Relaxed structures from a DFT study of these cases:
- N on O's site with added F near the interface of amorphous Al2O3 on amorphous InGaZnO4
- N on O's site near the interface of amorphous Al2O3 on amorphous InGaZnO4

They can include metastable forms and reference structures, such as a clean host or a free molecule. Learned potentials proposed many of the starting structures, and made any amorphous part.

A periodic cell (Al52Ga20In20NO157Zn20, charge +1), relaxed in r2SCAN:
270
Lattice="11 0 0 0 11 0 0 0 25.6374" pbc="T T T"
O 7.576 9.487 0.225
Ga 8.298 3.748 0.316
O 0.272 9.925 0.262
In 2.576 3.951 0.503
Zn 6.946 0.255 0.692
Zn 3.55 0.535 0.681
O 5.699 7.196 0.658
Ga 5.698 5.308 1.066
O 8.97 5.327 1.089
In 3.572 7.513 1.093
O 1.388 7.724 1.145
In 9.406 9.085 1.063
O 5.857 3.234 1.176
In 10.947 6.147 1.162
O 3.845 5.382 1.341
O 3.092 2.197 1.647
O 9.085 2.659 1.613
O 3.33 9.829 1.626
Zn 10.989 2.9 1.657
O 0.415 0.976 1.76
Zn 1.456 9.637 1.861
O 0.925 4.488 2.181
O 5.82 0.287 2.36
O 9.634 7.537 2.547
O 8.781 10.603 2.467
Ga 5.771 2.118 2.566
O 6.393 5.566 2.857
Zn 8.445 5.803 2.941
Ga 10.357 0.302 3.087
O 4.282 7.705 3.096
Ga 2.823 2.017 3.439
Zn 8.836 2.872 3.506
O 0.379 9.723 3.511
In 4.255 9.884 3.518
O 1.046 6.72 3.737
O 7.132 2.11 3.83
O 4.574 2.691 3.887
Zn 4.947 4.709 3.927
Ga 1.314 4.874 3.978
Ga 10.718 7.972 3.993
In 7.369 10.927 4.133
O 2.903 0.378 4.229
O 9.355 4.546 4.249
O 1.591 3.002 4.329
Zn 2.877 7.109 4.296
In 6.041 7.333 4.261
O 10.073 1.446 4.497
O 6.018 9.395 4.474
O 3.178 5.169 4.583
O 7.914 6.894 5.024
Zn 1.574 10.172 5.042
O 2.936 8.832 5.147
Ga 5.728 2.443 5.467
O 6.147 4.263 5.495
O 8.738 10.046 5.495
Zn 0.103 2.921 5.623
O 10.639 8.115 5.798
O 6.577 0.91 5.941
O 0.823 4.89 5.919
In 8.285 4.979 5.955
O 4.999 6.828 6.048
In 2.763 4.054 6.405
In 9.771 0.508 6.5
O 4.155 2.367 6.59
In 8.641 8.226 6.614
Zn 0.266 6.519 6.756
O 0.825 10.714 6.756
In 3.85 8.261 6.944
Zn 2.743 0.922 7.019
O 9.711 2.603 7.015
O 1.488 2.49 7.127
Zn 5.641 5.367 7.22
O 4.147 10.386 7.3
O 9.371 6.278 7.399
In 6.338 10.803 7.643
O 7.405 4.343 7.749
O 1.736 7.638 7.652
O 7.01 8.821 7.831
Ga 0.808 9.245 7.904
O 8.41 0.375 8.138
O 3.999 4.524 8.078
In 8.05 2.498 8.508
Ga 4.408 2.661 8.524
O 10.104 9.013 8.615
O 6.042 1.788 8.668
In 0.164 3.029 8.704
Zn 8.444 5.477 8.998
O 5.923 6.144 9.041
O 4.147 8.302 9.049
O 3.271 1.158 9.083
Ga 3.843 10.218 9.182
O 1.945 9.728 9.39
O 10.864 1.103 9.47
O 9.384 3.78 9.639
Zn 2.274 7.593 9.67
In 6.254 8.114 9.665
O 1.627 3.854 9.901
O 5.588 10.336 9.94
Zn 1.552 0.514 10.009
Ga 4.626 5.27 10.021
In 9.318 10.879 9.995
Ga 9.984 7.852 10.109
O 8.304 7.051 10.189
O 4.5 3.377 10.337
O 0.487 6.882 10.384
Zn 6.063 1.237 10.6
O 8.018 1.453 10.573
O 3.212 6.333 10.836
Ga 2.803 2.902 11.031
O 9.827 9.33 11.283
In 1.14 5.221 11.536
O 2.142 1.297 11.634
In 9.163 2.791 11.693
O 5.58 5.775 11.669
Zn 7.599 6.238 11.896
O 5.951 8.367 12.024
Ga 4.375 7.225 12.132
O 3.444 8.957 12.084
O 10.982 3.539 12.246
O 5.19 1.149 12.291
Zn 5.07 10.216 12.341
O 2.737 4.073 12.435
O 8.252 4.542 12.395
O 10.097 0.994 12.707
Zn 4.479 4.462 12.876
Ga 0.897 1.322 12.976
Ga 9.829 8.935 13.084
O 8.377 7.738 13.192
Ga 2.143 9.267 13.278
O 0.6 8.232 13.434
O 0.505 5.586 13.582
Ga 5.896 2.105 13.697
O 7.77 2.16 13.673
Ga 6.812 8.467 13.794
O 4.262 6.51 13.904
O 1.548 10.838 13.945
Al 0.024 3.96 14.032
Al 7.8 4.042 14.026
N 5.848 3.96 14.072
O 6.31 10.185 14.066
O 0.918 2.471 14.359
O 9.558 9.942 14.574
In 9.293 1.082 14.742
Al 0.673 6.906 14.654
O 9.424 3.708 14.843
Al 5.761 5.695 14.846
O 7.567 5.644 14.967
O 3.064 9.101 14.958
O 5.834 7.622 15.276
O 5.295 1.419 15.371
Al 3.802 7.556 15.411
O 2.211 6.594 15.512
O 10.277 7.228 15.669
Al 2.019 10.421 15.689
Al 6.216 10.928 15.668
O 3.017 3.418 15.777
Al 9.891 8.983 16.042
Al 1.333 2.486 16.091
O 0.611 4.27 16.068
Al 8.626 6.537 16.129
O 7.837 0.385 16.21
Al 2.313 4.951 16.184
O 2.268 1.016 16.308
O 4.789 5.322 16.322
O 8.236 8.328 16.325
Al 4.501 2.699 16.352
O 0.526 9.651 16.365
O 10.5 1.876 16.517
Al 9.773 3.583 16.684
O 5.546 9.721 16.768
O 5.508 4.175 16.919
Al 6.579 8.176 16.953
O 7.905 2.929 17.216
O 9.004 5.16 17.187
O 3.936 7.683 17.28
O 6.933 6.428 17.447
Al 7.235 4.569 17.576
O 2.759 10.142 17.613
Al 7.862 1.246 17.766
O 4.275 1.94 17.915
O 2.438 5.226 17.901
Al 4.238 9.323 17.873
O 1.525 2.603 18.051
Al 0.999 9.576 18.091
Al 2.624 1.07 18.155
Al 2.764 6.867 18.385
O 10.287 3.509 18.52
O 1.393 7.933 18.547
O 6.467 0.555 18.63
Al 10.866 1.792 18.629
O 10.219 9.112 18.579
O 9.294 0.842 18.743
Al 1.111 4.293 18.73
O 6.758 8.548 18.726
O 0.902 0.218 18.804
O 0.106 5.744 18.952
Al 7.262 6.855 19.21
O 7.495 4.754 19.347
Al 9.436 5.048 19.254
Al 10.713 7.446 19.315
O 8.981 6.865 19.424
Al 5.115 1.536 19.466
O 4.551 9.35 19.645
Al 9.469 10.327 19.65
Al 6.387 10.005 19.802
O 3.337 0.888 19.878
O 3.487 6.733 19.976
O 0.461 1.928 20.43
O 1.89 4.237 20.386
O 5.976 6.413 20.364
O 5.991 2.813 20.455
O 7.993 10.213 20.524
Al 0.983 0.212 20.712
Al 6.186 4.636 20.779
Al 4.865 7.772 20.778
O 2.07 9.767 20.843
O 5.563 0.368 20.877
O 9.789 4.698 20.974
O 0.142 7.494 21.033
Al 3.761 10.483 20.96
Al 2.965 5.472 21.098
O 10.447 10.396 21.075
Al 1.298 2.983 21.509
O 6.212 8.799 21.469
O 4.401 4.58 21.648
Al 6.601 1.672 21.821
Al 0.073 5.785 21.838
Al 1.679 8.188 21.801
O 3.621 8.267 22.023
Al 7.602 9.633 22.149
O 1.845 6.287 22.188
O 8.268 2.346 22.258
O 7.2 4.863 22.308
Al 8.877 4.193 22.41
O 1.009 0.5 22.523
O 2.71 2.458 22.511
O 0.453 3.975 22.663
O 3.873 10.94 22.767
Al 4.156 3.378 22.926
Al 10.616 10.262 22.87
O 6.991 0.115 23.017
O 9.074 9.09 22.991
O 5.617 2.399 23.137
O 9.8 5.949 23.11
Al 2.476 0.861 23.318
O 0.783 8.892 23.291
O 5.034 6.457 23.601
Al 6.586 5.769 23.709
Al 4.148 7.923 23.654
Al 9.284 7.474 23.77
Al 5.355 10.843 23.754
Al 8.704 1.722 23.877
O 10.01 0.541 24.19
O 9.318 3.543 24.216
O 7.585 7.177 24.198
O 5.363 9.137 24.261
Al 0.103 3.942 24.352
O 4.066 3.489 24.695
O 2.832 8.061 24.785
O 2.144 0.531 24.974
Al 5.717 2.651 25.028
Al 1.047 8.414 25.027
O 6.696 4.616 25.096
O 5.198 0.819 25.243
O 7.506 1.956 25.189
O 1.004 5.16 25.222
O 10.272 7.677 25.237
Al 6.56 8.23 25.206
O 0.592 2.585 25.366
Al 0.444 0.753 25.52

A periodic cell (Al52Ga20In20NO157Zn20, charge +1), relaxed in r2SCAN:
270
Lattice="11 0 0 0 11 0 0 0 25.6374" pbc="T T T"
O 7.582 9.477 0.223
Ga 8.29 3.753 0.325
O 0.28 9.915 0.254
In 2.576 3.939 0.492
Zn 6.938 0.246 0.65
Zn 3.558 0.515 0.665
O 5.704 7.185 0.652
Ga 5.696 5.301 1.089
O 8.97 5.322 1.116
In 3.579 7.501 1.071
O 1.391 7.71 1.131
In 9.414 9.074 1.06
O 5.869 3.217 1.181
In 10.95 6.137 1.168
O 3.841 5.379 1.311
O 3.103 2.184 1.623
O 9.079 2.652 1.613
Zn 10.979 2.889 1.641
O 3.354 9.783 1.578
O 0.421 0.97 1.75
Zn 1.477 9.625 1.846
O 0.938 4.459 2.175
O 5.824 0.244 2.33
O 9.653 7.53 2.549
O 8.82 10.569 2.487
Ga 5.809 2.077 2.56
O 6.402 5.543 2.879
Zn 8.46 5.796 2.981
Ga 10.392 0.287 3.093
O 4.318 7.678 3.095
Ga 2.858 1.988 3.414
Zn 8.831 2.858 3.51
O 0.421 9.712 3.511
In 4.308 9.855 3.462
O 1.058 6.699 3.708
O 7.168 2.014 3.814
O 4.609 2.64 3.883
Zn 5.026 4.643 3.995
Ga 1.373 4.856 3.953
Ga 10.743 7.969 3.984
O 2.923 0.319 4.126
In 7.4 10.861 4.134
Zn 2.872 7.111 4.246
O 9.342 4.509 4.293
In 6.027 7.278 4.337
O 1.672 2.987 4.353
O 10.12 1.442 4.501
O 6.033 9.348 4.486
O 3.24 5.184 4.552
O 7.94 6.871 5.013
Zn 1.634 10.168 5.035
O 2.983 8.803 5.144
Ga 5.736 2.348 5.489
O 6.213 4.141 5.524
O 8.778 10.011 5.51
Zn 0.09 2.956 5.609
O 10.682 8.097 5.792
O 6.617 0.828 5.949
O 0.864 4.864 5.872
In 8.217 4.959 5.976
O 5.154 6.782 6.247
In 2.809 3.969 6.317
In 9.789 0.511 6.482
O 4.15 2.238 6.565
In 8.685 8.191 6.618
Zn 0.297 6.478 6.705
O 0.859 10.702 6.745
In 3.902 8.252 6.931
O 9.702 2.603 7.027
Zn 2.73 0.882 7.104
O 1.478 2.464 7.119
O 4.169 10.348 7.34
O 9.421 6.25 7.38
Zn 5.622 5.398 7.607
O 1.779 7.604 7.609
In 6.368 10.755 7.675
O 7.389 4.464 7.86
O 7.062 8.747 7.873
Ga 0.858 9.222 7.883
O 3.973 4.446 7.966
O 8.439 0.385 8.139
In 8.06 2.542 8.498
Ga 4.425 2.681 8.5
O 6.075 1.81 8.627
O 10.163 9.018 8.621
In 0.242 3.009 8.718
Zn 8.596 5.505 9.042
O 3.303 1.153 9.132
O 4.197 8.252 9.063
Ga 3.88 10.181 9.229
O 1.983 9.711 9.351
Zn 2.362 7.428 9.526
O 10.916 1.145 9.622
O 9.461 3.786 9.614
O 5.938 5.964 9.639
In 6.279 8.047 9.697
O 1.673 3.87 9.944
O 5.678 10.324 9.877
In 9.334 10.903 9.965
Zn 1.597 0.435 10.102
Ga 10.084 7.91 10.148
O 8.421 7.069 10.221
O 4.54 3.305 10.344
O 0.594 6.918 10.389
Zn 6.103 1.21 10.545
O 8.057 1.505 10.591
Ga 4.775 5.087 10.782
O 3.345 6.373 10.895
Ga 2.845 2.875 11.033
O 9.849 9.401 11.297
In 9.282 2.857 11.626
In 1.233 5.285 11.569
O 2.156 1.32 11.697
O 3.402 9.456 11.927
Zn 7.714 6.336 11.967
Ga 4.074 7.646 12.024
O 5.892 7.987 11.955
O 5.207 1.37 12.229
O 0.04 3.661 12.259
O 2.912 4.182 12.332
O 8.368 4.611 12.362
O 5.71 5.265 12.468
Zn 4.764 10.589 12.617
O 10.09 1.149 12.814
Ga 0.924 1.301 13.055
Ga 9.789 9.037 13.113
O 8.309 7.866 13.171
O 0.501 8.304 13.44
Ga 2.211 9.157 13.395
O 3.153 7.398 13.548
Ga 5.892 2.373 13.569
N 5.723 4.348 13.675
O 0.723 5.614 13.669
Ga 6.642 8.416 13.7
O 7.714 2.376 13.809
Al 0.136 4.01 14.037
Al 7.982 4.18 14.007
Zn 3.703 4.344 13.976
O 6.159 10.178 13.965
O 1.509 10.802 13.96
O 1.123 2.577 14.327
O 9.488 10.029 14.606
Al 0.609 7.007 14.674
In 9.259 1.162 14.791
O 9.549 3.796 14.835
O 7.603 5.651 14.959
O 5.723 7.557 15.129
O 3.13 9.297 15.116
O 5.288 1.574 15.22
Al 5.812 5.604 15.37
O 4.016 5.766 15.421
Al 3.594 7.552 15.365
Al 6.138 0.003 15.557
O 10.164 7.29 15.624
Al 1.971 10.496 15.709
O 3.113 3.499 15.762
O 1.905 6.878 15.828
O 7.752 0.422 16.15
Al 1.391 2.55 16.104
O 0.709 4.304 16.129
Al 8.587 6.582 16.146
Al 9.822 9.04 16.061
Al 2.384 5.156 16.19
O 2.322 1.08 16.309
O 8.15 8.362 16.333
Al 4.615 2.779 16.4
O 0.472 9.723 16.383
O 10.568 1.913 16.452
O 5.818 4.11 16.488
Al 9.841 3.612 16.687
O 5.513 9.793 16.693
Al 6.463 8.213 16.872
O 8.078 2.871 17.22
O 8.983 5.172 17.174
O 6.783 6.394 17.279
O 3.982 7.718 17.3
Al 7.268 4.436 17.509
Al 7.871 1.207 17.745
O 2.735 10.21 17.672
Al 4.218 9.374 17.833
O 4.33 2.016 17.925
O 2.534 5.253 17.93
O 1.561 2.626 18.062
Al 0.984 9.614 18.095
Al 2.649 1.105 18.162
Al 2.759 6.935 18.371
O 10.329 3.534 18.508
O 6.472 0.552 18.617
O 1.387 7.99 18.59
O 10.191 9.126 18.553
O 9.312 0.835 18.709
Al 10.884 1.816 18.655
Al 1.145 4.34 18.686
O 6.671 8.512 18.66
O 0.88 0.246 18.829
O 0.107 5.78 18.891
Al 7.192 6.812 19.106
Al 9.435 5.076 19.196
O 7.44 4.772 19.262
O 8.931 6.874 19.302
Al 10.69 7.469 19.279
Al 5.144 1.548 19.477
O 4.537 9.388 19.625
Al 9.469 10.334 19.639
Al 6.369 9.983 19.776
O 3.367 0.93 19.868
O 3.465 6.771 19.976
O 5.952 6.413 20.326
O 0.445 1.948 20.446
O 1.863 4.271 20.375
O 6.015 2.826 20.453
O 7.984 10.175 20.48
Al 0.957 0.229 20.728
Al 4.847 7.786 20.748
Al 6.167 4.65 20.769
O 2.062 9.802 20.847
O 5.581 0.378 20.87
O 9.754 4.743 20.927
Al 3.758 10.507 20.943
O 0.102 7.509 21.006
Al 2.952 5.498 21.081
O 10.424 10.411 21.08
O 6.198 8.8 21.441
Al 1.286 3.018 21.5
O 4.382 4.584 21.626
Al 6.613 1.68 21.824
Al 0.048 5.811 21.808
Al 1.663 8.204 21.778
O 3.611 8.282 22.01
Al 7.592 9.63 22.121
O 1.817 6.307 22.166
O 8.281 2.357 22.256
O 7.192 4.872 22.291
Al 8.883 4.218 22.393
O 0.99 0.506 22.535
O 2.688 2.481 22.509
O 0.399 3.988 22.642
O 3.869 10.963 22.75
Al 4.151 3.386 22.915
Al 10.598 10.264 22.875
O 6.989 0.112 22.996
O 9.056 9.09 22.982
O 5.618 2.414 23.125
O 9.777 5.956 23.084
Al 2.466 0.873 23.311
O 0.766 8.889 23.277
O 5.026 6.452 23.582
Al 4.143 7.921 23.634
Al 6.577 5.764 23.707
Al 5.352 10.84 23.731
Al 9.271 7.477 23.762
Al 8.717 1.743 23.88
O 10.001 0.539 24.197
O 9.309 3.557 24.224
O 7.576 7.171 24.193
O 5.361 9.134 24.247
Al 0.095 3.941 24.344
O 4.066 3.485 24.684
O 2.825 8.049 24.763
O 2.147 0.528 24.966
Al 5.718 2.656 25.02
Al 1.044 8.402 25.013
O 6.689 4.611 25.098
O 5.199 0.817 25.22
O 7.505 1.953 25.179
O 0.998 5.154 25.217
O 10.267 7.668 25.227
Al 6.557 8.227 25.202
O 0.589 2.578 25.348
Al 0.447 0.744 25.513

A periodic cell (Al52Ga20In20NO157Zn20, charge +2, net moment 1 μB), relaxed in r2SCAN:
270
Lattice="11 0 0 0 11 0 0 0 25.6374" pbc="T T T"
O 7.576 9.49 0.231
Ga 8.303 3.755 0.311
O 0.273 9.927 0.264
In 2.585 3.958 0.504
O 5.69 7.197 0.642
Zn 6.954 0.262 0.697
Zn 3.553 0.536 0.684
Ga 5.703 5.314 1.063
O 8.971 5.334 1.086
In 3.574 7.519 1.098
In 9.407 9.089 1.06
O 5.863 3.247 1.171
In 10.949 6.152 1.162
O 1.392 7.727 1.151
O 3.85 5.384 1.361
O 9.097 2.666 1.607
O 3.323 9.839 1.642
O 3.101 2.201 1.652
Zn -0.001 2.91 1.652
O 0.424 0.983 1.762
Zn 1.449 9.64 1.865
O 0.929 4.498 2.186
O 5.815 0.295 2.369
O 8.774 10.617 2.46
Ga 5.754 2.13 2.557
O 9.624 7.548 2.553
O 6.394 5.589 2.857
Zn 8.44 5.816 2.931
Ga 10.349 0.32 3.074
O 4.281 7.72 3.108
Ga 2.817 2.029 3.442
Zn 8.825 2.896 3.49
O 0.364 9.737 3.515
In 4.247 9.902 3.53
O 7.122 2.136 3.812
O 1.027 6.734 3.751
O 4.565 2.717 3.881
Zn 4.931 4.736 3.906
Ga 1.311 4.889 3.981
Ga 10.699 7.988 4.002
In 7.356 10.944 4.11
O 2.904 0.402 4.264
O 1.595 3.02 4.34
O 9.345 4.562 4.252
Zn 2.855 7.134 4.283
In 6.033 7.352 4.275
O 10.066 1.46 4.49
O 6 9.42 4.511
O 3.172 5.199 4.596
O 7.907 6.918 5.035
Zn 1.556 10.19 5.036
O 2.919 8.847 5.154
Ga 5.724 2.477 5.446
O 6.132 4.295 5.49
O 8.702 10.053 5.5
Zn 0.09 2.94 5.613
O 10.631 8.138 5.814
O 6.595 0.956 5.921
O 0.812 4.897 5.925
In 8.258 4.995 5.946
O 5.023 6.853 6.088
In 2.756 4.064 6.402
In 9.755 0.522 6.469
O 4.151 2.379 6.582
In 8.627 8.237 6.619
Zn 0.245 6.522 6.749
O 0.808 10.727 6.759
In 3.828 8.267 6.942
Zn 2.735 0.933 6.99
O 9.702 2.612 7.015
O 1.479 2.497 7.123
Zn 5.631 5.379 7.244
O 4.164 10.395 7.31
O 9.35 6.29 7.404
In 6.333 10.81 7.573
O 7.382 4.35 7.749
O 1.722 7.634 7.654
O 7.015 8.855 7.875
Ga 0.788 9.239 7.881
O 8.397 0.389 8.117
O 3.995 4.526 8.094
In 8.031 2.5 8.491
Ga 4.391 2.654 8.51
O 10.088 9.024 8.624
O 6.023 1.764 8.652
In 0.146 3.032 8.688
Zn 8.427 5.48 8.995
O 4.135 8.305 9.046
O 3.241 1.166 9.073
O 5.924 6.131 9.109
Ga 3.821 10.229 9.183
O 1.928 9.731 9.373
O 10.82 1.148 9.547
O 9.358 3.779 9.638
Zn 2.272 7.594 9.663
In 6.229 8.122 9.669
O 1.605 3.854 9.897
Zn 1.515 0.507 9.99
Ga 4.611 5.236 10.04
In 9.292 10.858 9.957
Ga 9.975 7.858 10.115
O 5.501 10.33 10.067
O 8.304 7.041 10.21
O 4.481 3.35 10.342
O 0.485 6.896 10.384
Zn 6.037 1.261 10.576
O 7.995 1.431 10.583
O 3.214 6.326 10.843
Ga 2.776 2.879 11.01
O 9.818 9.339 11.288
In 1.107 5.226 11.513
O 2.12 1.277 11.626
In 9.17 2.768 11.657
O 5.544 5.7 11.75
Zn 7.592 6.229 11.894
O 5.957 8.318 12.014
Ga 4.364 7.223 12.129
O 3.439 8.94 12.087
O 10.928 3.586 12.244
Zn 5.057 10.211 12.22
O 5.163 1.168 12.272
O 2.66 4.039 12.431
O 8.136 4.479 12.393
O 10.092 1.017 12.752
Zn 4.328 4.521 12.947
Ga 0.904 1.298 12.991
Ga 9.839 8.931 13.085
O 8.38 7.734 13.192
Ga 2.149 9.266 13.288
O 0.606 8.232 13.437
O 0.536 5.589 13.588
Ga 5.93 2.035 13.659
O 7.767 2.171 13.765
Ga 6.831 8.522 13.758
O 4.262 6.511 13.917
Al 0.063 3.959 14.023
N 5.846 3.991 13.953
O 6.308 10.231 14.032
O 1.557 10.832 13.965
Al 7.886 4.02 14.069
O 0.967 2.482 14.344
O 9.562 9.922 14.585
Al 0.679 6.91 14.658
In 9.317 1.053 14.776
O 9.477 3.72 14.845
Al 5.814 5.812 14.81
O 7.592 5.619 14.952
O 3.072 9.096 14.964
O 5.87 7.647 15.243
O 5.313 1.462 15.354
Al 3.784 7.554 15.428
O 2.213 6.588 15.523
O 10.289 7.22 15.679
Al 2.041 10.418 15.71
Al 6.218 10.934 15.659
O 3.033 3.426 15.764
Al 1.346 2.47 16.089
O 0.627 4.255 16.085
Al 8.64 6.534 16.144
Al 9.908 8.976 16.062
O 7.836 0.368 16.216
Al 2.305 4.946 16.194
O 4.839 5.268 16.209
O 2.324 1.022 16.31
O 8.254 8.32 16.336
Al 4.455 2.647 16.394
O 0.54 9.655 16.372
O 10.525 1.86 16.495
Al 9.805 3.572 16.691
O 5.545 9.719 16.748
O 5.579 4.112 16.765
Al 6.596 8.182 16.947
O 7.931 2.907 17.201
O 9.013 5.141 17.175
O 3.961 7.662 17.28
O 6.935 6.412 17.416
Al 7.254 4.543 17.559
O 2.773 10.128 17.611
Al 7.866 1.228 17.776
O 2.472 5.211 17.905
Al 4.255 9.311 17.88
O 4.275 1.934 17.956
O 1.536 2.591 18.051
Al 1.012 9.563 18.101
Al 2.624 1.052 18.187
Al 2.781 6.856 18.398
O 10.295 3.491 18.518
O 1.406 7.915 18.536
O 6.466 0.541 18.631
O 10.232 9.101 18.573
O 9.308 0.826 18.737
Al 10.877 1.781 18.651
Al 1.129 4.282 18.735
O 6.757 8.533 18.715
O 0.918 0.212 18.802
O 0.116 5.728 18.931
Al 7.263 6.834 19.195
O 7.494 4.74 19.328
Al 9.445 5.034 19.253
Al 10.722 7.428 19.305
O 8.986 6.849 19.395
Al 5.122 1.512 19.499
O 4.559 9.333 19.646
Al 9.477 10.312 19.652
Al 6.392 9.985 19.813
O 3.34 0.86 19.901
O 3.495 6.725 19.988
O 0.473 1.92 20.434
O 1.896 4.232 20.391
O 5.982 6.397 20.351
O 6.003 2.798 20.463
O 8.002 10.197 20.521
Al 0.995 0.203 20.721
Al 6.189 4.622 20.783
Al 4.879 7.754 20.791
O 2.062 9.745 20.832
O 5.575 0.348 20.889
O 9.794 4.694 20.971
O 0.146 7.476 21.023
Al 3.761 10.442 20.982
Al 2.973 5.464 21.11
O 10.455 10.392 21.075
Al 1.304 2.979 21.517
O 6.229 8.783 21.463
O 4.409 4.566 21.646
Al 6.616 1.661 21.834
Al 0.079 5.779 21.845
Al 1.677 8.18 21.802
O 3.631 8.293 22.018
O 1.855 6.289 22.194
Al 7.61 9.627 22.154
O 8.279 2.344 22.263
O 7.206 4.861 22.303
Al 8.883 4.193 22.413
O 1.02 0.49 22.525
O 2.714 2.457 22.518
O 0.459 3.979 22.664
O 3.877 10.938 22.776
Al 4.163 3.371 22.93
Al 10.62 10.259 22.873
O 7.001 0.11 23.02
O 9.083 9.088 22.994
O 5.621 2.389 23.141
O 9.803 5.947 23.109
Al 2.482 0.859 23.325
O 0.786 8.885 23.29
O 5.039 6.468 23.562
Al 6.588 5.776 23.701
Al 4.153 7.934 23.653
Al 9.289 7.471 23.773
Al 5.362 10.85 23.76
Al 8.717 1.726 23.884
O 10.02 0.543 24.191
O 9.327 3.545 24.218
O 7.587 7.181 24.196
O 5.37 9.143 24.259
Al 0.111 3.945 24.355
O 4.075 3.496 24.696
O 2.838 8.063 24.787
O 2.149 0.528 24.979
Al 5.725 2.656 25.029
Al 1.052 8.415 25.029
O 6.699 4.623 25.089
O 7.513 1.961 25.191
O 1.012 5.164 25.225
O 10.277 7.677 25.24
Al 6.564 8.235 25.205
O 5.205 0.823 25.253
O 0.604 2.587 25.365
Al 0.449 0.755 25.521
